Relaxed point defects in TlAl3Mo3O11 (P63mc)

Each is one defect in a periodic cell, named by the atoms that it adds and removes. Nearby atoms may have rearranged, and its site needn't be the most stable one. Unless it was free, the lattice is the bulk crystal's, which may come from another functional.

One interstitial O atom (Al18Mo18O67Tl6, charge -1, atomic moments summing to 1 μB), loosely relaxed in r2SCAN:
109
Lattice="8.4106 4.8559 0 0 9.7117 0 0 0 13.9953" pbc="T T T"
O 2.808 1.621 1.034
O 5.606 6.468 1.034
O 8.404 11.333 1.035
O 0 1.58 1.202
O 1.432 4.064 1.201
O 4.176 4.062 1.181
O 7.035 4.062 1.184
O 2.802 6.437 1.2
O 1.369 8.921 1.199
O 4.237 8.919 1.202
O 6.975 8.919 1.199
O 5.606 11.297 1.183
Al 2.8 4.856 2.285
Al 0.002 9.711 2.286
Al 5.607 9.708 2.285
Tl 5.607 12.947 3.332
O 2.805 3.405 3.534
O 1.515 5.598 3.521
O 4.059 5.578 3.534
O 7.153 5.579 3.534
Tl 2.804 8.092 3.525
Tl 8.409 8.093 3.525
O 5.606 8.223 3.522
O 4.351 10.437 3.533
O 6.861 10.436 3.534
O 1.288 10.454 3.524
O 8.409 13.116 3.535
Al 2.824 1.631 3.672
Al 5.606 6.448 3.671
Al 8.387 11.342 3.672
Al 2.735 4.893 4.848
Al 5.606 9.63 4.85
Al 0.068 0.038 4.851
O 2.864 1.653 5.531
O 5.608 6.408 5.528
O 8.357 11.361 5.529
O 5.608 3.239 5.793
O 0.051 1.66 5.883
O 1.337 4.065 5.88
O 2.753 6.518 5.881
O 4.192 8.836 5.882
O 7.019 8.836 5.882
O 1.464 8.925 5.883
O 3.782 4.288 6.209
O 5.607 10.845 6.203
O 7.429 14 6.207
Mo 1.559 2.354 6.988
Mo 5.607 4.914 6.965
Mo 1.247 7.212 6.988
Mo 4.348 7.179 6.988
Mo 6.869 7.186 6.986
Mo 2.817 9.877 6.986
Mo 8.393 9.879 6.988
Mo 4.163 12.113 6.965
Mo 7.052 12.113 6.96
O 0.004 3.236 8.073
O 2.806 8.089 8.073
O 1.455 5.632 8.171
O 5.606 8.154 8.172
O 1.348 10.489 8.172
O 4.173 10.513 8.249
O 2.785 3.207 8.256
O 5.608 3.238 8.283
O 4.22 5.693 8.259
O 7 5.697 8.252
O 0.023 8.066 8.252
O 7.04 10.514 8.252
Al 2.812 4.849 9.253
Al 8.402 4.85 9.253
Al 5.607 9.72 9.252
Al 5.608 12.948 10.404
O 0.008 1.463 10.504
O 1.531 4.13 10.505
O 4.062 4.128 10.498
O 7.152 4.129 10.495
O 2.794 6.318 10.505
Tl 0.002 6.472 10.526
Tl 5.607 6.473 10.527
O 1.273 8.986 10.503
O 4.343 8.972 10.504
O 6.871 8.971 10.503
O 5.606 11.164 10.495
Tl 2.806 11.33 10.528
Al 0.001 3.236 10.602
Al 2.804 8.091 10.602
Al 0.001 0 11.789
Al 2.802 4.855 11.79
Al 5.607 9.71 11.79
O 5.606 3.237 12.483
O 2.802 8.092 12.514
O 8.409 8.093 12.514
O 2.794 3.274 12.882
O 1.434 5.645 12.898
O 4.169 5.654 12.881
O 7.049 5.651 12.886
O 0.008 8.13 12.882
O 5.607 8.127 12.894
O 1.373 10.503 12.894
O 4.236 10.492 12.886
O 6.981 10.494 12.881
Mo 5.607 4.688 13.937
Mo 4.35 12.222 13.937
Mo 6.862 12.223 13.935
Mo 1.26 2.51 13.963
Mo 1.538 7.364 13.965
Mo 4.063 7.363 13.964
Mo 7.149 7.359 13.965
Mo 2.807 9.55 13.965
Mo 8.409 9.551 13.965

One interstitial Al atom (Al19Mo18O66Tl6, charge +3), loosely relaxed in r2SCAN:
109
Lattice="8.4106 4.8559 0 0 9.7117 0 0 0 13.9953" pbc="T T T"
Mo 0.019 4.706 0.008
Mo 1.548 7.36 0.002
Mo 4.085 7.374 0.007
Mo 7.148 7.372 0.002
O 2.793 1.612 1.135
O 0.009 6.476 1.091
O 5.613 6.48 1.091
O 0.008 1.593 1.21
O 1.455 4.049 1.235
O 4.201 4.068 1.212
O 7.043 4.066 1.225
O 2.816 6.45 1.23
O 1.383 8.922 1.209
O 4.234 8.947 1.235
O 6.994 8.925 1.23
O 5.625 11.316 1.212
Al 0.017 0.009 2.232
Al 2.838 4.882 2.263
Al 5.647 9.728 2.264
Al 2.648 1.531 2.909
Tl 5.988 3.459 3.232
O 1.227 0.708 3.468
O 2.918 3.22 3.53
O 1.55 5.515 3.537
O 4.061 5.553 3.547
O 7.11 5.573 3.506
O 5.553 8.296 3.538
O 6.84 10.45 3.547
O 4.247 10.631 3.528
O 8.383 13.082 3.507
Al 0.011 6.429 3.648
Al 5.573 6.508 3.648
Tl 2.79 8.09 3.581
Tl 8.401 8.083 3.58
Al 4.228 2.442 4.602
Al 0.019 9.721 4.835
Al 2.763 4.931 4.866
Al 5.654 9.638 4.867
O 5.606 6.471 5.533
O 8.408 11.329 5.533
O 2.872 1.657 5.65
O 4.17 3.924 5.807
O 5.486 11.362 5.805
O 0.013 1.584 5.903
O 1.439 4.058 5.927
O 2.797 6.456 5.911
O 1.378 8.93 5.908
O 4.236 8.928 5.926
O 6.987 8.905 5.915
O 7.021 13.764 5.89
Mo 1.515 2.339 7.018
Mo 5.617 5.005 6.991
Mo 1.249 7.204 6.991
Mo 4.344 7.197 6.995
Mo 6.866 7.191 6.991
Mo 2.786 9.853 7.02
Mo 8.406 9.874 6.997
Mo 7.144 12.071 6.99
Mo 4.016 12.03 7.218
O 5.615 3.241 8.138
O 2.791 8.075 8.068
O 8.39 8.09 8.07
O 4.152 5.613 8.171
O 7.022 5.629 8.2
O 1.414 5.657 8.214
O 5.606 8.103 8.217
O 1.34 10.483 8.223
O 6.941 10.498 8.174
O 8.388 12.974 8.202
O 2.755 3.285 8.288
O 4.226 10.452 8.285
Al 2.787 4.884 9.326
Al 5.624 9.682 9.326
Al 8.403 14.561 9.314
O 4.07 4.133 10.532
O 2.805 6.325 10.537
O 8.408 6.32 10.536
Tl 5.608 6.469 10.534
O 1.268 8.974 10.536
O 6.882 8.975 10.537
O 5.615 11.167 10.532
Tl 8.408 11.33 10.534
O 7.148 13.837 10.535
O 1.53 4.14 10.552
O 4.351 8.965 10.552
Tl 2.793 11.322 10.597
Al 5.608 12.947 10.608
Al 0.005 3.237 10.657
Al 2.808 8.094 10.657
Al 2.806 4.859 11.826
Al 0.003 9.712 11.821
Al 5.612 9.711 11.826
O 5.611 12.95 12.526
O 0 3.25 12.551
O 2.816 8.085 12.551
O 2.813 3.273 12.924
O 7.049 5.648 12.93
O 1.442 5.652 12.939
O 4.184 5.656 12.92
O 0.007 8.13 12.925
O 5.617 8.13 12.935
O 1.383 10.508 12.915
O 4.245 10.507 12.928
O 6.991 10.504 12.921
Mo 1.261 2.519 13.969
Mo 5.608 4.723 13.956
Mo 2.812 9.543 13.97
Mo 4.36 12.228 13.968
Mo 6.895 12.205 13.955

One interstitial Tl atom (Al18Mo18O66Tl7, charge +3), loosely relaxed in r2SCAN:
109
Lattice="8.4106 4.8559 0 0 9.7117 0 0 0 13.9953" pbc="T T T"
O 2.82 11.293 1.015
O 8.394 11.295 1.01
O 5.61 6.45 1.105
O 5.608 11.106 1.052
O 0.013 1.537 1.187
O 1.444 4.019 1.204
O 4.186 3.974 1.17
O 2.788 6.391 1.184
O 4.207 8.847 1.196
O 7.001 8.85 1.194
O 1.36 8.875 1.201
O 7.038 13.688 1.161
Al 5.6 9.547 2.188
Al 2.802 4.817 2.261
Al 0.014 9.676 2.26
Tl 5.691 12.269 2.838
Al 5.618 6.607 2.921
O 4.122 5.703 3.375
O 7.096 5.677 3.395
O 1.259 0.731 3.543
O 1.555 5.583 3.544
O 5.61 8.26 3.476
O 6.9 10.435 3.484
O 4.347 10.454 3.481
Tl 0.004 3.213 3.573
O 2.875 3.425 3.578
Tl 2.804 8.079 3.574
O 8.351 13.123 3.564
Al 2.785 1.633 3.707
Al 0.042 6.482 3.72
Tl 5.557 4.368 4.451
Al 5.604 9.684 4.842
Al 2.637 4.861 4.899
Al 0.133 9.723 4.884
O 2.816 11.328 5.565
O 8.391 11.327 5.567
O 5.601 6.432 5.66
O 1.369 4.034 5.926
O 2.791 6.439 5.927
O 8.409 6.437 5.927
O 1.408 8.897 5.928
O 4.239 8.909 5.904
O 6.961 8.912 5.914
O 5.601 11.354 5.9
O 7.101 4.123 6.028
O 4.077 4.133 6.05
Mo 1.535 2.329 7.019
Mo 1.256 7.188 7.021
Mo 4.338 7.213 7.025
Mo 6.866 7.211 7.025
Mo 2.813 9.858 7.008
Mo 8.389 9.863 7.015
Mo 7.14 12.04 7.044
Mo 4.062 12.034 7.05
Mo 5.606 5.08 7.212
O 0.004 3.238 8.093
O 2.787 8.094 8.092
O 2.786 3.257 8.232
O 1.421 5.631 8.221
O 0.007 8.118 8.231
O 5.603 8.152 8.218
O 1.378 10.487 8.222
O 4.234 10.486 8.229
O 6.971 10.492 8.233
O 5.602 12.934 8.213
O 4.144 5.695 8.302
O 7.067 5.693 8.3
Al 2.769 4.839 9.315
Al 0.03 9.695 9.316
Al 5.604 9.69 9.311
O 0.022 1.441 10.537
O 1.523 4.105 10.527
O 4.056 4.106 10.503
O 2.779 6.297 10.538
O 4.338 8.945 10.524
O 6.873 8.943 10.524
O 1.278 8.962 10.527
O 5.604 11.142 10.515
Tl 2.807 11.307 10.526
Tl 8.406 11.307 10.524
Al 5.606 12.928 10.478
O 7.154 13.819 10.505
Al 0 3.21 10.613
Tl 5.607 6.454 10.581
Al 2.802 8.066 10.613
Al 2.797 4.836 11.792
Al 0.004 9.693 11.792
Al 5.606 9.662 11.793
O 5.604 12.934 12.446
O 0.016 3.195 12.521
O 2.79 8.05 12.519
O 2.806 3.242 12.867
O 1.425 5.608 12.905
O 4.175 5.603 12.897
O 7.044 5.603 12.901
O 0.001 8.097 12.861
O 5.608 8.079 12.908
O 4.233 10.447 12.88
O 6.986 10.448 12.868
O 1.382 10.466 12.901
Mo 6.909 12.174 13.84
Mo 5.607 4.632 13.921
Mo 4.045 7.319 13.941
Mo 7.169 7.32 13.943
Mo 4.307 12.177 13.852
Mo 1.267 2.461 13.967
Mo 0.015 4.648 13.965
Mo 1.54 7.317 13.967
Mo 2.788 9.503 13.963

One interstitial Tl atom (Al18Mo18O66Tl7, charge +1, atomic moments summing to 1.8 μB), loosely relaxed in r2SCAN:
109
Lattice="8.4106 4.8559 0 0 9.7117 0 0 0 13.9953" pbc="T T T"
O 5.622 6.454 1.017
O 8.401 11.352 1.014
O 7.179 4.144 1.092
O 2.806 11.33 1.13
O 0.029 1.626 1.215
O 1.434 4.09 1.205
O 4.23 4.084 1.213
O 2.812 6.439 1.217
O 1.423 8.924 1.215
O 4.262 8.906 1.206
O 6.983 8.926 1.218
O 5.652 11.333 1.213
Al 0.107 0.062 2.208
Al 2.816 4.862 2.271
Al 5.62 9.717 2.27
Tl 6.126 13.226 2.815
Al 2.69 11.264 2.962
O 2.732 3.298 3.411
O 4.225 10.43 3.41
O 7.108 5.565 3.503
O 1.24 10.426 3.483
O 8.381 13.08 3.503
Tl 0.002 3.227 3.586
O 4.055 5.524 3.58
O 1.521 5.57 3.556
Tl 2.799 8.101 3.588
O 5.586 8.241 3.557
O 6.816 10.46 3.577
Al 5.565 6.475 3.729
Al 8.394 11.29 3.732
Tl 4.639 2.689 4.555
Al 8.398 4.848 4.856
Al 2.697 4.978 4.908
Al 5.66 9.56 4.906
O 5.591 6.453 5.58
O 8.384 11.327 5.581
O 2.807 1.621 5.657
O 6.946 4.011 5.914
O 1.394 4.058 5.926
O 8.392 6.408 5.919
O 2.769 6.502 5.938
O 1.334 8.918 5.923
O 4.213 8.891 5.924
O 7.013 8.86 5.94
O 4.013 4.183 6.067
O 5.63 11.1 6.06
Mo 1.52 2.322 7.047
Mo 0.001 5.004 7.038
Mo 1.239 7.216 7.027
Mo 4.336 7.212 7.036
Mo 6.871 7.176 7.025
Mo 2.773 9.866 7.047
Mo 5.587 5.018 7.062
Mo 7.135 12.042 7.06
Mo 4.005 2.312 7.217
O 2.779 8.071 8.118
O 8.38 8.084 8.118
O 5.6 3.234 8.226
O 7.027 5.63 8.249
O 1.419 5.659 8.24
O 5.611 8.11 8.241
O 1.324 10.474 8.242
O 2.691 3.288 8.32
O 4.16 5.674 8.263
O 4.194 10.396 8.317
O 6.993 10.477 8.263
O 8.39 12.979 8.251
Al 2.774 4.867 9.317
Al 5.604 9.679 9.318
Al 8.402 14.561 9.321
O 0.007 1.464 10.534
O 4.054 4.132 10.513
O 2.786 6.325 10.536
O 1.274 8.983 10.534
O 6.872 8.96 10.537
O 5.606 11.154 10.514
Al 5.599 12.943 10.499
O 7.148 13.837 10.529
Al 0.001 3.234 10.62
O 1.513 4.149 10.558
Tl 5.605 6.464 10.554
Al 2.803 8.092 10.62
O 4.351 8.947 10.557
Tl 2.809 11.332 10.584
Tl 8.403 11.33 10.553
Al 0.025 0.014 11.812
Al 2.792 4.861 11.81
Al 5.606 9.696 11.81
O 5.59 3.228 12.439
O 0.007 3.25 12.529
O 2.821 8.09 12.528
O 2.807 3.289 12.907
O 1.437 5.659 12.916
O 4.161 5.66 12.87
O 7.079 5.678 12.879
O 0.047 8.144 12.875
O 5.619 8.12 12.913
O 1.398 10.516 12.923
O 4.255 10.493 12.913
O 6.984 10.482 12.873
Mo 4.382 2.531 13.93
Mo 5.607 4.71 13.86
Mo 6.884 12.212 13.856
Mo 1.271 2.539 13.959
Mo 0.002 4.707 13.974
Mo 1.555 7.37 13.97
Mo 4.078 7.359 13.974
Mo 7.16 7.37 13.972
Mo 2.837 9.539 13.96

One interstitial Tl atom (Al18Mo18O66Tl7, charge +2, atomic moments summing to 0.9 μB), loosely relaxed in r2SCAN:
109
Lattice="8.4106 4.8559 0 0 9.7117 0 0 0 13.9953" pbc="T T T"
O 2.826 11.297 1.016
O 8.389 11.298 1.005
O 5.611 6.443 1.109
O 5.61 11.09 1.071
O 0.022 1.539 1.19
O 1.437 4.026 1.206
O 4.192 3.977 1.205
O 2.781 6.394 1.187
O 4.208 8.836 1.205
O 7.001 8.837 1.201
O 1.37 8.882 1.206
O 7.031 13.69 1.199
Al 2.809 4.817 2.247
Al 5.602 9.548 2.183
Al 0.009 9.673 2.244
Tl 5.696 12.281 2.785
Al 5.619 6.599 2.922
O 4.121 5.701 3.385
O 7.1 5.674 3.405
O 1.262 0.735 3.543
O 1.552 5.587 3.544
O 5.612 8.257 3.476
O 6.898 10.44 3.494
O 4.348 10.456 3.49
Tl 0.005 3.218 3.554
O 2.868 3.428 3.582
Tl 2.803 8.083 3.551
O 8.357 13.125 3.569
Al 2.789 1.635 3.697
Al 0.038 6.484 3.713
Tl 5.553 4.328 4.449
Al 5.604 9.692 4.831
Al 2.638 4.864 4.888
Al 0.13 9.726 4.871
O 2.816 11.332 5.562
O 8.391 11.331 5.566
O 5.601 6.425 5.661
O 1.371 4.039 5.925
O 2.792 6.44 5.925
O 8.408 6.438 5.926
O 1.404 8.902 5.928
O 4.241 8.913 5.904
O 6.959 8.917 5.914
O 5.601 11.356 5.905
O 7.102 4.123 6.035
O 4.075 4.133 6.056
Mo 1.536 2.331 7.017
Mo 1.255 7.192 7.019
Mo 4.337 7.216 7.022
Mo 6.867 7.216 7.023
Mo 2.812 9.862 7.005
Mo 8.389 9.866 7.013
Mo 4.06 12.037 7.049
Mo 7.14 12.043 7.044
Mo 5.605 5.074 7.212
O 0.004 3.24 8.087
O 2.787 8.096 8.085
O 2.783 3.257 8.236
O 1.422 5.634 8.219
O 0.01 8.118 8.234
O 5.603 8.155 8.217
O 1.376 10.489 8.219
O 4.233 10.486 8.229
O 6.972 10.492 8.233
O 5.602 12.934 8.21
O 4.145 5.701 8.305
O 7.065 5.699 8.302
Al 2.767 4.84 9.319
Al 0.031 9.696 9.321
Al 5.603 9.69 9.315
O 0.023 1.44 10.536
O 1.519 4.107 10.521
O 4.054 4.107 10.497
O 2.776 6.297 10.535
O 4.34 8.938 10.518
O 6.871 8.936 10.517
O 1.281 8.963 10.522
O 5.604 11.139 10.511
Tl 2.81 11.307 10.546
Tl 8.402 11.306 10.542
Al 5.606 12.927 10.506
O 7.156 13.819 10.5
Al -0.001 3.209 10.627
Tl 5.607 6.449 10.602
Al 2.803 8.064 10.627
Al 2.793 4.833 11.806
Al 0.01 9.691 11.806
Al 5.606 9.655 11.805
O 5.603 12.936 12.429
O 0.016 3.194 12.518
O 2.792 8.051 12.517
O 2.789 3.247 12.86
O 1.423 5.608 12.9
O 4.165 5.609 12.887
O 7.055 5.608 12.895
O 0.019 8.105 12.86
O 5.608 8.069 12.906
O 4.225 10.426 12.863
O 6.994 10.426 12.852
O 1.387 10.469 12.897
Mo 6.886 12.175 13.844
Mo 5.605 4.619 13.917
Mo 4.042 7.311 13.942
Mo 7.173 7.311 13.943
Mo 4.33 12.178 13.859
Mo 1.278 2.47 13.963
Mo 0.002 4.656 13.959
Mo 1.529 7.326 13.961
Mo 2.804 9.512 13.959

One interstitial Mo atom (Al18Mo19O66Tl6, charge +4), loosely relaxed in r2SCAN:
109
Lattice="8.4106 4.8559 0 0 9.7117 0 0 0 13.9953" pbc="T T T"
O 0.013 6.483 1.045
O 5.593 6.487 1.047
O 2.804 11.316 1.002
O 1.439 4.084 1.207
O 4.167 4.085 1.207
O 6.972 4.067 1.237
O 8.387 6.446 1.192
O 2.803 6.499 1.24
O 1.176 8.889 1.226
O 4.428 8.891 1.228
O 7.049 8.923 1.238
O 5.63 11.3 1.193
Mo 2.803 9.518 2.051
Al 2.803 4.923 2.277
Al 8.237 4.881 2.28
Al 5.781 9.736 2.279
O 1.481 10.473 3.237
O 4.121 10.475 3.24
Tl 0.022 3.279 3.54
Tl 5.585 3.274 3.544
O 2.804 3.517 3.555
O 7.188 5.634 3.585
O 1.534 5.679 3.553
O 4.071 5.681 3.554
O 0.002 8.313 3.577
O 5.605 8.313 3.577
O 6.83 10.486 3.585
Al 5.64 6.523 3.698
Al 8.374 11.379 3.697
Al 2.8 1.83 3.83
Tl 2.801 7.742 4.007
Al 2.802 4.842 4.891
Al 5.724 9.63 4.947
Al 8.289 14.487 4.949
O 5.609 6.473 5.571
O 2.801 11.312 5.565
O 8.405 11.329 5.569
O 0.019 1.543 5.905
O 1.434 4.047 5.928
O 4.166 4.049 5.933
O 2.801 6.483 5.88
O 1.373 8.903 5.897
O 4.227 8.9 5.891
O 7.042 8.868 5.94
O 5.585 11.254 5.904
O 6.969 13.722 5.936
Mo 1.538 2.335 7.018
Mo 0.017 5 7.021
Mo 5.585 5 7.021
Mo 1.226 7.203 7.05
Mo 4.377 7.205 7.049
Mo 6.891 7.163 7.02
Mo 2.802 9.86 7.026
Mo 4.066 12.046 7.018
Mo 7.123 12.018 7.019
O 0.016 3.215 8.105
O 5.588 12.927 8.104
O 2.803 3.252 8.232
O 1.446 5.641 8.215
O 4.161 5.642 8.218
O 7.037 5.616 8.218
O 2.801 8.09 8.15
O 5.634 8.117 8.224
O 1.369 10.485 8.219
O 4.237 10.484 8.216
O 6.98 10.472 8.22
O 8.381 12.972 8.225
Al 2.803 4.837 9.303
Al 5.612 9.705 9.3
Al 8.404 14.56 9.3
Tl 2.804 1.625 10.478
O 1.536 4.115 10.53
O 4.07 4.115 10.53
O 2.802 6.3 10.502
O 8.393 6.31 10.518
Tl 0.005 6.472 10.543
Tl 5.602 6.473 10.542
Al 2.803 8.079 10.472
O 1.256 8.968 10.506
O 4.349 8.97 10.507
O 6.884 8.972 10.522
O 5.621 11.166 10.518
O 7.132 13.828 10.523
Al 0.004 3.225 10.604
Al 5.603 12.937 10.605
Al 2.802 4.848 11.787
Al 8.358 4.839 11.78
Al 5.659 9.696 11.78
O 5.612 3.262 12.533
O 2.802 8.052 12.461
O 8.406 8.117 12.533
O 1.31 0.797 12.842
O 2.805 3.268 12.905
O 1.452 5.678 12.917
O 4.157 5.681 12.911
O 7.021 5.656 12.916
O 5.613 8.14 12.914
O 4.301 10.51 12.851
O 7.001 10.512 12.909
O 8.403 12.994 12.91
Mo 2.803 9.662 13.674
Mo 1.548 7.344 13.942
Mo 4.057 7.343 13.939
Mo 1.241 2.549 13.971
Mo 4.368 2.548 13.972
Mo 0.001 4.717 13.972
Mo 5.606 4.718 13.974
Mo 7.135 7.374 13.967
Mo 6.883 12.23 13.966

One interstitial Mo atom (Al18Mo19O66Tl6, charge +3, atomic moments summing to 0.9 μB), loosely relaxed in r2SCAN:
109
Lattice="8.4106 4.8559 0 0 9.7117 0 0 0 13.9953" pbc="T T T"
O 2.802 11.327 1.012
O 0.008 6.474 1.053
O 5.597 6.477 1.053
O 1.439 4.069 1.202
O 4.166 4.069 1.202
O 6.972 4.059 1.227
O 8.392 6.445 1.197
O 2.801 6.48 1.236
O 1.215 8.921 1.213
O 4.391 8.917 1.222
O 7.048 8.916 1.229
O 5.623 11.299 1.197
Mo 2.807 9.624 2.168
Al 2.803 4.903 2.263
Al 8.246 4.864 2.258
Al 5.774 9.719 2.26
O 1.41 10.477 3.389
O 4.205 10.481 3.397
Tl 0.008 3.271 3.533
Tl 5.6 3.272 3.536
O 1.535 5.661 3.548
O 4.07 5.663 3.549
O 2.804 3.506 3.556
O 7.177 5.623 3.562
O 0.002 8.299 3.555
O 5.607 8.297 3.556
O 6.844 10.475 3.563
Al 5.638 6.513 3.674
Al 8.378 11.37 3.674
Al 2.805 1.831 3.875
Tl 2.8 7.707 3.963
Al 2.803 4.837 4.886
Al 5.673 9.662 4.899
Al 8.34 14.517 4.902
O 5.609 6.479 5.555
O 2.802 11.327 5.598
O 8.405 11.336 5.556
O 0.02 1.562 5.905
O 1.432 4.047 5.926
O 4.169 4.05 5.933
O 2.802 6.472 5.877
O 1.377 8.912 5.908
O 4.224 8.909 5.903
O 7.012 8.892 5.924
O 5.584 11.274 5.905
O 6.998 13.746 5.919
Mo 1.538 2.341 7.03
Mo 0.006 5.006 7.005
Mo 5.599 5.008 7.005
Mo 1.232 7.207 7.035
Mo 4.373 7.208 7.033
Mo 6.887 7.18 7.003
Mo 2.803 9.864 7.034
Mo 7.126 12.036 7.002
Mo 4.067 12.052 7.032
O 0.006 3.227 8.095
O 2.802 8.089 8.131
O 5.597 12.939 8.096
O 2.803 3.263 8.239
O 1.441 5.644 8.204
O 4.167 5.645 8.207
O 7.04 5.629 8.209
O 5.629 8.12 8.218
O 1.365 10.489 8.228
O 4.242 10.489 8.226
O 6.979 10.485 8.211
O 8.387 12.975 8.217
Al 2.803 4.847 9.299
Al 8.401 4.85 9.3
Al 5.616 9.706 9.301
O 1.535 4.117 10.521
O 4.07 4.117 10.522
O 7.134 4.119 10.519
O 2.802 6.302 10.499
O 8.391 6.312 10.514
Tl 0.003 6.471 10.538
Tl 5.603 6.473 10.538
Al 2.803 8.08 10.53
O 1.257 8.967 10.506
O 4.348 8.969 10.507
O 6.881 8.974 10.519
O 5.621 11.169 10.514
Tl 2.804 11.329 10.51
Al 0.002 3.227 10.609
Al 5.604 12.94 10.61
Al 2.801 4.845 11.791
Al 8.373 4.842 11.79
Al 5.641 9.698 11.791
O 5.612 3.251 12.523
O 2.802 8.044 12.472
O 8.404 8.107 12.522
O 1.322 0.799 12.84
O 2.803 3.262 12.895
O 7.022 5.649 12.912
O 1.45 5.653 12.903
O 4.158 5.657 12.898
O 5.615 8.134 12.911
O 4.285 10.511 12.851
O 6.998 10.506 12.906
O 8.399 12.988 12.905
Mo 2.799 9.615 13.75
Mo 1.55 7.335 13.947
Mo 4.051 7.335 13.946
Mo 1.241 2.528 13.954
Mo 4.364 2.528 13.956
Mo 0.009 4.709 13.965
Mo 5.595 4.71 13.966
Mo 7.133 7.368 13.963
Mo 6.883 12.223 13.962

O in place of one Al atom (Al17Mo18O67Tl6, charge +1), loosely relaxed in r2SCAN:
108
Lattice="8.4106 4.8559 0 0 9.7117 0 0 0 13.9953" pbc="T T T"
Mo 4.331 2.564 0.015
Mo 5.63 4.719 0.018
Mo 4.057 7.404 0.022
Mo 7.146 7.398 0.002
Mo 2.758 9.569 0.019
Mo 8.396 9.568 0
O 2.788 1.651 1.078
O 5.603 6.502 1.103
O 8.403 11.347 1.087
O 1.432 4.091 1.199
O 4.165 4.1 1.225
O 7.041 4.069 1.233
O 2.797 6.458 1.232
O 8.407 6.461 1.203
O 1.345 8.933 1.224
O 4.215 8.967 1.224
O 6.96 8.954 1.217
O 5.586 11.307 1.209
Al 2.79 4.883 2.301
Al 8.4 4.879 2.299
Al 5.591 9.745 2.301
O 1.252 0.757 3.527
Tl 5.596 3.268 3.542
O 2.787 3.425 3.528
O 1.52 5.613 3.532
O 4.059 5.616 3.53
O 7.134 5.613 3.524
Tl 2.787 8.122 3.543
Tl 8.395 8.118 3.539
O 5.593 8.283 3.526
O 4.323 10.48 3.532
O 6.858 10.476 3.532
O 8.4 13.13 3.535
Al 2.783 1.652 3.629
Al 5.597 6.506 3.613
Al 8.396 11.358 3.643
Al 2.789 4.886 4.817
Al 8.398 4.881 4.818
Al 5.592 9.745 4.817
O 2.762 1.664 5.528
O 5.616 6.514 5.517
O 8.394 11.347 5.542
O 1.414 4.099 5.92
O 4.158 4.099 5.91
O 7.033 4.076 5.904
O 2.796 6.465 5.908
O 8.396 6.476 5.913
O 1.349 8.936 5.911
O 4.215 8.965 5.9
O 6.962 8.961 5.921
O 5.583 11.316 5.925
Mo 1.517 2.384 6.997
Mo 4.035 2.398 6.966
Mo 5.629 5.051 6.96
Mo 1.259 7.199 6.992
Mo 6.863 7.235 6.982
Mo 4.344 7.251 6.953
Mo 2.759 9.902 6.96
Mo 8.398 9.891 6.985
Mo 7.123 12.068 6.99
O 5.594 3.272 8.031
O 2.792 8.121 8.023
O 8.383 8.137 8.051
O 1.343 0.792 8.197
O 2.815 3.309 8.222
O 1.439 5.66 8.233
O 4.216 5.703 8.178
O 7.04 5.661 8.203
O 5.568 8.179 8.2
O 6.95 10.526 8.246
O 4.166 10.557 8.205
O 8.404 12.972 8.186
Al 0.001 9.584 9.246
Al 5.459 9.798 9.215
Al 2.965 4.976 9.252
O 0.959 2.171 10.433
Tl 0.015 4.376 10.417
O 1.935 4.238 10.538
O 4.208 4.219 10.521
O 8.338 6.118 10.532
O 2.943 6.398 10.52
O 1.277 9.015 10.528
O 6.502 9.077 10.533
O 4.136 9.17 10.524
O 5.347 11.276 10.519
O 7.199 13.798 10.534
Tl 5.683 6.571 10.557
Tl 3.003 11.287 10.637
Al 5.675 3.294 10.689
Al 2.736 8.095 10.691
Al 2.939 4.975 11.866
Al 0.004 9.591 11.872
Al 5.498 9.784 11.914
O 5.614 3.27 12.558
O 2.79 8.116 12.562
O 8.379 8.128 12.576
O 1.365 0.8 12.887
O 2.826 3.29 12.875
O 1.446 5.665 12.902
O 4.226 5.706 12.94
O 7.046 5.65 12.927
O 5.571 8.173 12.921
O 6.952 10.528 12.88
O 4.156 10.567 12.894
O 8.407 12.955 12.938
Mo 1.247 2.538 13.972
Mo 1.538 7.359 13.994
Mo 6.861 12.225 13.993
